Relaxed surfaces of Li2Ga7 (R3m)

Miller indices refer to the conventional cell with roughly a = 8.4 Å, c = 16.7 Å. A slab's termination, or an adsorbate's site, needn't be the most stable one. Unless it was free, the lattice is the bulk crystal's, which may come from another functional.

A (02-21) slab (42 Ga and 12 Li atoms), relaxed in r2SCAN with the first 18 atoms held:
54
Lattice="8.3927 0 0 -4.1963 11.3881 0 0 0 23.6348" pbc="T T F"
Ga 0 9.875 10.581
Ga 4.196 2.727 10.665
Ga 2.043 4.16 10.675
Ga 6.35 4.16 10.675
Ga 2.854 6.64 10.736
Ga 5.539 6.64 10.736
Ga 0 0.356 11.054
Ga 0 2.886 11.604
Ga 4.196 0.667 12.014
Ga -1.332 8.139 11.961
Ga 1.332 8.139 11.961
Ga -2.171 10.655 12.013
Ga 2.171 10.655 12.013
Ga 4.196 4.934 12.136
Li 0 5.547 12.184
Li 4.196 8.638 12.401
Li 2.484 2.802 13.054
Li 5.908 2.802 13.054
Ga 4.196 4.816 6.63
Ga 4.196 8.993 6.928
Ga -2.14 10.398 7.231
Ga 2.14 10.398 7.231
Ga 1.306 1.351 7.866
Ga 7.087 1.351 7.866
Ga 0 9.346 7.941
Ga 0 6.826 8.093
Li 4.196 0.637 8.244
Ga 4.196 6.979 8.315
Ga 2.885 3.148 8.369
Ga 5.508 3.148 8.369
Ga 2.132 5.593 8.39
Ga 6.261 5.593 8.39
Li 0 3.771 8.685
Ga 4.196 10.689 8.877
Li -2.224 8.654 9.253
Li 2.224 8.654 9.253
Ga 0 3.36 14.003
Li 4.196 11.362 14.046
Ga 0 7.666 14.177
Ga -2.117 9.129 14.299
Ga 2.117 9.129 14.299
Ga 2.881 0.203 14.469
Ga 5.512 0.203 14.469
Ga 4.196 5.263 14.753
Ga 4.196 7.828 14.858
Ga 0 5.505 15.313
Ga 2.054 4.176 15.602
Ga 6.339 4.176 15.602
Ga 1.323 1.794 15.662
Ga 7.07 1.794 15.662
Li 4.196 2.381 15.997
Li -2.022 6.919 16.092
Li 2.022 6.919 16.092
Ga 0 9.703 16.063

A (11-20) slab (42 Ga and 12 Li atoms), relaxed in r2SCAN with the first 22 atoms held:
54
Lattice="7.3779 0 0 -2.169 10.962 0 0 0 26.5381" pbc="T T F"
Ga 6.178 0.604 11.115
Ga -0.924 10.384 11.098
Ga 3.849 4.903 11.244
Ga 1.405 6.085 11.226
Li 3.842 2.036 11.557
Ga 0.945 1.851 11.926
Ga 4.273 9.127 11.937
Ga 2.472 0.097 13.269
Ga 6.153 2.257 13.269
Li 1.895 4.272 13.269
Ga 5.266 4.586 13.269
Ga -0.159 6.287 13.269
Li 1.895 8.076 13.269
Ga -0.919 8.753 13.269
Ga 2.758 10.867 13.269
Ga 0.945 1.851 14.612
Ga 4.273 9.127 14.601
Li 3.842 2.036 14.981
Ga 3.849 4.903 15.294
Ga 1.405 6.085 15.312
Ga 6.178 0.604 15.423
Ga -0.924 10.384 15.44
Li -0.622 7.379 7.35
Ga 4.105 7.61 7.965
Ga 1.078 3.099 8.127
Ga -1.727 9.717 8.183
Ga 6.88 1.075 8.363
Ga 3.58 3.38 8.78
Ga 5.048 5.484 8.838
Ga 1.65 7.53 8.82
Ga 0.247 5.342 8.892
Ga 4.404 1.059 8.983
Ga 0.609 9.903 8.971
Li 3.225 9.672 9.343
Li 6.233 3.337 10.3
Ga 1.72 3.692 10.585
Ga 3.56 7.267 10.575
Li -0.963 7.537 10.567
Ga 1.72 3.692 15.953
Ga 3.56 7.267 15.963
Li -0.963 7.537 15.971
Li 6.233 3.337 16.238
Li 3.225 9.672 17.195
Ga 4.404 1.059 17.555
Ga 0.247 5.342 17.646
Ga 0.609 9.903 17.568
Ga 5.048 5.484 17.7
Ga 1.65 7.53 17.718
Ga 3.58 3.38 17.758
Ga 6.88 1.075 18.176
Ga 1.078 3.099 18.411
Ga -1.727 9.717 18.355
Ga 4.105 7.61 18.573
Li -0.622 7.379 19.188

A (02-21) slab (84 Ga and 24 Li atoms), relaxed in r2SCAN with the first 40 atoms held:
108
Lattice="12.1367 0 0 5.8037 15.7501 0 0 0 24.7128" pbc="T T F"
Li 10.74 2.339 10.581
Li 12.458 7.001 10.581
Li 13.642 10.214 10.581
Li 15.36 14.876 10.581
Ga 4.01 2.995 11.743
Ga 12.167 4.461 11.659
Ga 6.911 10.87 11.743
Ga 15.069 12.336 11.659
Ga 7.217 0.382 11.814
Ga 4.61 0.478 11.753
Ga 8.145 2.902 11.814
Ga 6.099 4.52 11.753
Ga 10.119 8.257 11.814
Ga 7.512 8.353 11.753
Ga 11.047 10.777 11.814
Ga 9.001 12.395 11.753
Ga 3.236 7.752 12.132
Ga 6.138 15.627 12.132
Ga 5.61 6.877 12.682
Ga 8.512 14.752 12.682
Ga 10.078 3.811 13.039
Ga 10.999 6.311 13.039
Ga 12.98 11.686 13.039
Ga 13.901 14.186 13.039
Ga 12.149 2.154 13.091
Ga 2.077 3.707 13.092
Ga 13.65 6.228 13.091
Ga 15.051 10.029 13.091
Ga 4.979 11.582 13.092
Ga 16.552 14.103 13.091
Ga 6.08 2.232 13.214
Ga 8.982 10.107 13.214
Li 8.107 5.957 13.262
Li 11.009 13.832 13.262
Li 9.556 0.951 13.479
Li 12.458 8.826 13.479
Li 3.488 1.362 14.132
Li 4.672 4.575 14.132
Li 6.39 9.237 14.132
Li 7.574 12.45 14.132
Li 4.52 0.278 7.105
Li 7.422 8.153 7.105
Ga 6.185 2.245 7.853
Li 2.453 3.592 7.935
Ga 9.086 10.12 7.853
Li 5.354 11.467 7.935
Ga 2.013 0.653 8.03
Ga 4.915 8.528 8.03
Ga 13.656 6.203 8.145
Ga 16.558 14.078 8.145
Ga 12.206 2.222 8.162
Ga 4.024 6.103 8.161
Ga 15.108 10.097 8.162
Ga 6.926 13.978 8.161
Ga 10.148 0.753 8.398
Ga 13.05 8.628 8.398
Ga 11.892 4.59 9.016
Ga 14.793 12.465 9.016
Ga 9.495 5.456 9.149
Ga 12.397 13.331 9.149
Ga 3.924 1.629 9.448
Ga 4.913 4.099 9.388
Ga 6.826 9.504 9.448
Ga 7.814 11.974 9.388
Ga 6.042 0.016 9.493
Ga 7.518 3.949 9.467
Ga 8.944 7.891 9.493
Ga 10.42 11.824 9.467
Ga 8.146 1.47 9.565
Ga 11.048 9.345 9.565
Ga 0.119 0.049 9.734
Ga 3.021 7.925 9.734
Li 6.112 6.712 9.897
Li 9.014 14.587 9.897
Li 3.064 7.824 14.955
Li 5.966 15.699 14.955
Ga 6.013 6.761 15.098
Ga 8.915 14.636 15.098
Ga 10.108 5.216 15.263
Ga 13.01 13.091 15.263
Ga 10.692 2.699 15.377
Ga 12.169 6.703 15.383
Ga 13.594 10.574 15.377
Ga 15.071 14.578 15.383
Ga 1.167 2.639 15.525
Ga 2.103 5.12 15.518
Ga 4.069 10.514 15.525
Ga 5.005 12.995 15.518
Ga 8.664 1.177 15.929
Ga 6.322 2.192 15.854
Ga 11.566 9.052 15.929
Ga 9.224 10.067 15.854
Ga 8.119 6.078 16.321
Ga 11.021 13.953 16.321
Ga 4.6 0.557 16.726
Ga 6.124 4.578 16.745
Ga 7.502 8.432 16.726
Ga 9.026 12.453 16.745
Ga 2.119 0.659 16.768
Ga 4.121 6.041 16.778
Ga 5.021 8.534 16.768
Ga 7.023 13.916 16.778
Li 3.646 3.178 17.1
Li 8.678 3.606 17.097
Ga 12.02 4.507 17.097
Li 6.548 11.053 17.1
Li 11.58 11.481 17.097
Ga 14.922 12.382 17.097

A (01-12) slab (56 Ga and 16 Li atoms), relaxed in r2SCAN with the first 30 atoms held:
72
Lattice="8.3927 0 0 0 14.7559 0 0 0 25.022" pbc="T T F"
Ga 1.343 6.154 10.716
Ga 7.05 6.154 10.716
Ga 1.343 13.531 10.716
Ga 7.05 13.531 10.716
Li 1.712 1.673 10.9
Li 6.681 1.673 10.9
Li 1.712 9.051 10.9
Li 6.681 9.051 10.9
Ga 0 3.984 11.122
Ga 0 11.362 11.122
Li 4.196 4.499 11.459
Li 4.196 11.877 11.459
Ga 4.196 1.686 12.137
Ga 4.196 9.064 12.137
Ga 2.864 6.878 12.511
Ga 5.529 6.878 12.511
Ga 2.864 14.256 12.511
Ga 5.529 14.256 12.511
Li 0 7.104 13.137
Li 0 14.482 13.137
Ga 0 3.097 13.451
Ga 0 10.475 13.451
Ga 2.025 1.68 13.768
Ga 6.367 1.68 13.768
Ga 2.025 9.058 13.768
Ga 6.367 9.058 13.768
Ga 4.196 5.362 14.251
Ga 4.196 12.74 14.251
Ga 4.196 2.908 14.443
Ga 4.196 10.285 14.443
Ga 1.654 11.145 6.766
Ga 7.957 12.566 7.084
Li 4.165 12.046 7.633
Li 4.174 4.775 7.81
Ga 1.955 13.606 8.075
Ga 2.013 6.343 8.219
Ga 6.32 6.343 8.239
Ga 6.144 13.836 8.261
Ga 4.164 7.689 8.418
Ga 3.968 0.269 8.565
Ga 0.031 10.11 8.674
Ga 8.38 2.691 8.784
Ga 8.355 0.227 8.878
Ga 8.367 7.635 8.853
Ga 2.055 4.011 9.293
Ga 6.298 3.989 9.291
Ga 6.31 11.408 9.314
Ga 2.132 11.381 9.458
Ga 4.148 2.531 9.656
Ga 4.226 9.895 9.67
Ga 6.312 6.633 15.016
Ga 2.149 6.652 15.031
Ga 2.101 13.974 15.019
Ga 6.229 14.096 15.001
Ga 0.041 5.2 15.243
Ga 8.238 12.502 15.192
Li 0.09 8.213 16.005
Ga 2.717 1.585 16.293
Ga 5.785 1.61 16.345
Ga 0.122 2.919 16.292
Ga 2.951 8.803 16.293
Ga 5.55 8.857 16.256
Li 0.092 0.314 16.411
Li 5.926 4.365 16.505
Li 2.581 4.399 16.555
Ga 7.319 10.609 16.68
Ga 4.266 6.532 16.887
Ga 4.097 14.121 16.875
Li 4.014 11.401 17.014
Ga 1.378 10.509 17.151
Li 6.606 13.165 17.505
Ga 1.459 13.036 17.58

A (10-14) slab (42 Ga and 12 Li atoms), relaxed in r2SCAN with the first 18 atoms held:
54
Lattice="8.3927 0 0 0 11.1746 0 0 0 24.3458" pbc="T T F"
Li 4.196 10.993 10.649
Li 2.484 4.69 11.387
Li 5.908 4.69 11.387
Ga 0 5.901 11.639
Ga 0 3.334 11.906
Ga 4.196 2.39 12.038
Ga 2.171 7.502 11.95
Ga 6.222 7.502 11.95
Ga 1.343 9.943 12.127
Ga 7.05 9.943 12.127
Ga 2.864 0.389 13.187
Ga 5.529 0.389 13.187
Ga 4.196 6.916 13.279
Ga 0 7.926 13.285
Ga 2.043 2.832 13.401
Ga 6.35 2.832 13.401
Li 0 0.959 13.53
Ga 4.196 4.459 13.697
Li 1.745 11.127 7.9
Li 6.647 11.127 7.9
Ga 4.196 1.124 7.961
Ga 0 8.606 8.073
Li 0 4.439 8.179
Ga 2.111 2.579 8.295
Ga 6.282 2.579 8.295
Ga 2.908 4.958 8.373
Ga 5.485 4.958 8.373
Ga 4.196 9.867 8.509
Ga 1.339 6.645 9.434
Ga 7.054 6.645 9.434
Ga 0 2.005 9.624
Li 4.196 7.192 9.641
Ga 4.196 3.083 9.743
Ga 2.09 9.084 9.704
Ga 6.303 9.084 9.704
Ga 0 10.667 9.988
Li 1.837 9.345 14.849
Li 6.556 9.345 14.849
Ga 4.196 10.68 15.33
Ga 0 6.815 15.46
Ga 2.085 1.128 15.571
Ga 6.307 1.128 15.571
Li 0 3.128 15.65
Ga 4.196 8.153 15.695
Ga 2.819 3.672 15.828
Ga 5.574 3.672 15.828
Ga 0 0.077 16.287
Ga 4.196 1.685 16.845
Ga 2.096 7.505 16.89
Ga 6.297 7.505 16.89
Ga 0 8.969 16.998
Ga 1.273 5.176 17.076
Ga 7.12 5.176 17.076
Li 4.196 5.747 17.263

A (10-14) slab (42 Ga and 12 Li atoms), relaxed in r2SCAN with the first 18 atoms held:
54
Lattice="8.3927 0 0 0 11.1746 0 0 0 24.3458" pbc="T T F"
Li 4.196 10.993 10.649
Li 2.484 4.69 11.387
Li 5.908 4.69 11.387
Ga 0 5.901 11.639
Ga 0 3.334 11.906
Ga 4.196 2.39 12.038
Ga 2.171 7.502 11.95
Ga 6.222 7.502 11.95
Ga 1.343 9.943 12.127
Ga 7.05 9.943 12.127
Ga 2.864 0.389 13.187
Ga 5.529 0.389 13.187
Ga 4.196 6.916 13.279
Ga 0 7.926 13.285
Ga 2.043 2.832 13.401
Ga 6.35 2.832 13.401
Li 0 0.959 13.53
Ga 4.196 4.459 13.697
Ga 4.196 1.136 7.941
Li 1.743 11.133 7.901
Li 6.649 11.133 7.901
Li 0 4.437 8.137
Ga 0 8.607 8.101
Ga 2.113 2.588 8.269
Ga 6.279 2.588 8.269
Ga 2.911 4.961 8.374
Ga 5.482 4.961 8.374
Ga 4.196 9.875 8.507
Ga 1.343 6.642 9.432
Ga 7.049 6.642 9.432
Ga 0 2.009 9.597
Ga 4.196 3.08 9.742
Li 4.196 7.175 9.666
Ga 2.099 9.085 9.709
Ga 6.293 9.085 9.709
Ga 0 10.679 9.988
Li 1.797 9.357 14.883
Li 6.595 9.357 14.883
Ga 4.196 10.671 15.327
Ga 0 6.901 15.49
Ga 2.07 1.127 15.572
Ga 6.323 1.127 15.572
Li 0 3.11 15.727
Ga 4.196 8.146 15.67
Ga 2.81 3.69 15.83
Ga 5.583 3.69 15.83
Ga 0 0.078 16.326
Ga 4.196 1.702 16.779
Ga 2.1 7.563 16.924
Ga 6.293 7.563 16.924
Ga 1.274 5.225 17.049
Ga 7.119 5.225 17.049
Ga 0 9.001 17.134
Li 4.196 5.792 17.274

A (10-10) slab (70 Ga and 20 Li atoms), relaxed in r2SCAN with the first 32 atoms held:
90
Lattice="8.3927 0 0 0 16.6911 0 0 0 26.3218" pbc="T T F"
Ga 4.196 1.928 11.087
Ga 1.343 13.055 11.184
Ga 7.05 13.055 11.184
Ga 4.196 6.123 11.876
Ga 0 1.419 11.96
Ga 0 4.009 11.96
Li 0 6.732 11.96
Ga 4.196 16.183 12.024
Li 4.196 9.798 12.405
Ga 1.332 9.217 12.729
Ga 7.06 9.217 12.729
Ga 4.196 3.653 12.844
Li 1.712 15.362 12.948
Li 6.681 15.362 12.948
Ga 2.043 5.056 13.139
Ga 6.35 5.056 13.139
Ga 2.171 11.686 13.213
Ga 6.222 11.686 13.213
Ga 0 13.055 13.51
Ga 2.854 7.492 13.607
Ga 5.539 7.492 13.607
Ga 0 0.559 14.298
Li 4.196 1.169 14.382
Ga 0 10.62 14.446
Ga 4.196 12.547 14.382
Ga 4.196 15.136 14.382
Li 0 4.235 14.828
Ga 2.864 3.653 15.151
Ga 5.529 3.653 15.151
Ga 0 14.781 15.267
Li 2.484 9.798 15.371
Li 5.908 9.798 15.371
Li 4.196 4.36 7.543
Ga 1.31 3.726 7.611
Ga 7.082 3.726 7.611
Ga 4.196 16.423 7.584
Ga 0 14.16 7.989
Ga 4.196 13.801 8.066
Ga 1.881 15.899 8.262
Ga 6.511 15.899 8.262
Ga 2.064 5.974 8.38
Ga 6.329 5.974 8.38
Li 2.135 8.69 8.366
Li 6.258 8.69 8.366
Ga 2.827 1.848 8.483
Ga 5.566 1.848 8.483
Ga 0 7.274 8.687
Li 0 1.67 9.01
Ga 0 11.782 9.302
Ga 4.196 6.868 9.404
Ga 0 4.893 9.67
Ga 4.196 9.537 9.742
Ga 0 9.124 10.318
Ga 2.877 14.78 10.312
Ga 5.516 14.78 10.312
Li 2.433 4.025 10.503
Li 5.96 4.025 10.503
Li 0 15.569 10.488
Ga 2.09 10.613 10.593
Ga 6.302 10.613 10.593
Ga 2.077 0.586 10.729
Ga 6.316 0.586 10.729
Li 4.196 12.477 11.158
Ga 2.176 16.166 15.605
Ga 6.217 16.166 15.605
Ga 2.108 6.072 15.678
Ga 6.285 6.072 15.678
Ga 4.196 7.534 15.919
Ga 1.349 1.91 15.995
Ga 7.044 1.91 15.995
Ga 0 7.247 16.263
Ga 4.196 11.647 16.717
Ga 0 9.684 16.808
Li 4.196 14.468 16.918
Ga 4.196 5.091 17.034
Ga 4.196 9.187 17.72
Ga 1.26 14.805 17.698
Ga 7.132 14.805 17.698
Li 2.012 3.918 17.975
Li 6.38 3.918 17.975
Ga 2.082 10.257 18.13
Ga 6.311 10.257 18.13
Ga 2.401 12.687 18.092
Ga 5.992 12.687 18.092
Ga 1.838 0.562 18.151
Ga 6.555 0.562 18.151
Ga 4.196 0.997 18.295
Ga 0 2.314 18.431
Li 0 11.794 18.974
Ga 0 16.222 19.834
